Relaxed surfaces of AlMnFe (P4/mmm)

Miller indices refer to the conventional cell with roughly a = 3.0 Å, c = 8.5 Å. A slab's termination, or an adsorbate's site, needn't be the most stable one. Unless it was free, the lattice is the bulk crystal's, which may come from another functional.

A (001) slab (4 Al, 4 Fe and 4 Mn atoms, net moment 23.4 μB), relaxed in r2SCAN with the first 5 atoms held:
12
Lattice="3.061 0 0 0 3.061 0 0 0 29.7049" pbc="T T F"
Mn 1.53 1.53 12.581
Al 0 0 14.095
Mn 1.53 1.53 15.609
Fe 0 0 17.012
Al 1.53 1.53 18.33
Mn 1.53 1.53 7.077
Fe 0 0 8.534
Al 1.53 1.53 9.877
Fe 0 0 11.191
Fe 0 0 19.639
Mn 1.53 1.53 21.047
Al 0 0 22.381

A (103) slab (12 Al, 12 Fe and 12 Mn atoms, net moment 71.5 μB), relaxed in r2SCAN:
36
Lattice="3.061 0 0 0 12.4923 0 0 0 24.8069" pbc="T T F"
Al 1.53 11.789 6.888
Mn 1.53 3.303 7.128
Mn 1.53 7.77 7.107
Fe 0 9.877 7.289
Fe 0 1.171 7.417
Al 0 5.543 7.361
Fe 0 11.722 9.037
Fe 0 7.591 9.193
Al 0 3.417 9.347
Al 1.53 9.625 9.275
Mn 1.53 1.297 9.369
Mn 1.53 5.545 9.493
Mn 1.53 11.623 11.162
Al 1.53 7.525 11.27
Fe 0 9.561 11.258
Al 0 1.278 11.517
Mn 1.53 3.386 11.52
Fe 0 5.48 11.519
Fe 0 7.246 13.288
Mn 1.53 9.34 13.287
Al 0 11.448 13.29
Fe 0 3.165 13.549
Al 1.53 5.201 13.537
Mn 1.53 1.103 13.644
Mn 1.53 7.181 15.314
Mn 1.53 11.429 15.438
Al 1.53 3.101 15.532
Al 0 9.309 15.46
Fe 0 5.135 15.614
Fe 0 1.004 15.77
Al 0 7.183 17.446
Fe 0 11.555 17.39
Fe 0 2.849 17.518
Mn 1.53 4.956 17.7
Mn 1.53 9.423 17.679
Al 1.53 0.937 17.918

A (102) slab (10 Al, 10 Fe and 10 Mn atoms, net moment 59.4 μB), relaxed in r2SCAN with the first 12 atoms held:
30
Lattice="3.061 0 0 0 10.4503 0 0 0 26.2651" pbc="T T F"
Mn 1.53 7.195 10.976
Al 0 5.071 11.329
Mn 1.53 2.947 11.683
Fe 0 0.914 12.102
Al 1.53 9.399 12.57
Fe 0 7.435 13.038
Mn 1.53 5.401 13.457
Al 0 3.278 13.81
Mn 1.53 1.154 14.164
Fe 0 9.571 14.582
Al 1.53 7.606 15.051
Fe 0 5.642 15.519
Fe 0 4.761 7.292
Al 1.53 2.72 7.513
Fe 0 0.765 8.082
Mn 1.53 9.08 8.347
Al 0 6.86 8.867
Mn 1.53 4.767 9.233
Fe 0 2.722 9.59
Al 1.53 0.756 10.109
Fe 0 9.215 10.463
Mn 1.53 3.664 15.828
Al 0 1.636 16.277
Mn 1.53 9.987 16.526
Fe 0 8.085 17.105
Al 1.53 6.18 17.528
Fe 0 4.224 17.662
Mn 1.53 2.227 18.414
Al 0 0.034 18.619
Mn 1.53 8.413 19.158

A (101) slab (10 Al, 10 Fe and 10 Mn atoms, net moment 58.8 μB), relaxed in r2SCAN:
30
Lattice="3.061 0 0 0 9.0056 0 0 0 27.7777" pbc="T T F"
Mn 1.53 0.705 7.13
Fe 0 5.187 7.561
Al 1.53 3.274 8.11
Al 0 7.854 8.253
Fe 0 1.524 9.004
Mn 1.53 6.057 9.241
Fe 0 4.235 9.942
Mn 1.53 8.86 10.14
Al 1.53 2.422 10.877
Al 0 6.982 11.122
Mn 1.53 4.981 11.909
Fe 0 0.676 12.008
Fe 0 3.115 12.815
Mn 1.53 7.849 13.061
Al 1.53 1.382 13.889
Al 0 5.884 13.889
Mn 1.53 3.92 14.716
Fe 0 8.653 14.962
Fe 0 2.087 15.769
Mn 1.53 6.788 15.869
Al 0 4.787 16.656
Al 1.53 0.341 16.901
Mn 1.53 2.908 17.638
Fe 0 7.534 17.835
Mn 1.53 5.712 18.537
Fe 0 1.239 18.773
Al 0 3.915 19.524
Al 1.53 8.495 19.668
Fe 0 6.582 20.216
Mn 1.53 2.058 20.648

A (001) slab (16 Al, 16 Fe and 16 Mn atoms, net moment 94.2 μB), relaxed in r2SCAN:
48
Lattice="3.061 0 0 0 12.2439 0 0 0 31.2189" pbc="T T F"
Al 0 9.257 7.314
Al 0 12.169 7.314
Mn 1.53 4.591 8.543
Mn 1.53 1.697 8.557
Mn 1.53 7.486 8.557
Mn 1.53 10.713 8.734
Fe 0 0.062 10.027
Fe 0 9.121 10.027
Fe 0 3.15 10.06
Fe 0 6.032 10.06
Al 1.53 1.563 11.353
Al 1.53 7.62 11.353
Al 1.53 10.713 11.359
Al 1.53 4.591 11.457
Fe 0 0.006 12.682
Fe 0 3.053 12.726
Fe 0 6.13 12.726
Fe 0 9.177 12.682
Mn 1.53 1.534 14.083
Mn 1.53 4.591 14.139
Mn 1.53 7.649 14.083
Mn 1.53 10.713 14.099
Al 0 0.023 15.602
Al 0 3.038 15.617
Al 0 6.145 15.617
Al 0 9.16 15.602
Mn 1.53 1.527 17.136
Mn 1.53 4.591 17.12
Mn 1.53 7.656 17.136
Mn 1.53 10.713 17.08
Fe 0 0.008 18.493
Fe 0 3.055 18.537
Fe 0 6.127 18.537
Fe 0 9.175 18.493
Al 1.53 10.713 19.762
Al 1.53 1.498 19.866
Al 1.53 4.591 19.86
Al 1.53 7.685 19.866
Fe 0 2.999 21.192
Fe 0 6.184 21.192
Fe 0 9.272 21.158
Fe 0 12.154 21.158
Mn 1.53 4.591 22.485
Mn 1.53 1.364 22.662
Mn 1.53 7.819 22.662
Mn 1.53 10.713 22.676
Al 0 3.135 23.905
Al 0 6.048 23.905
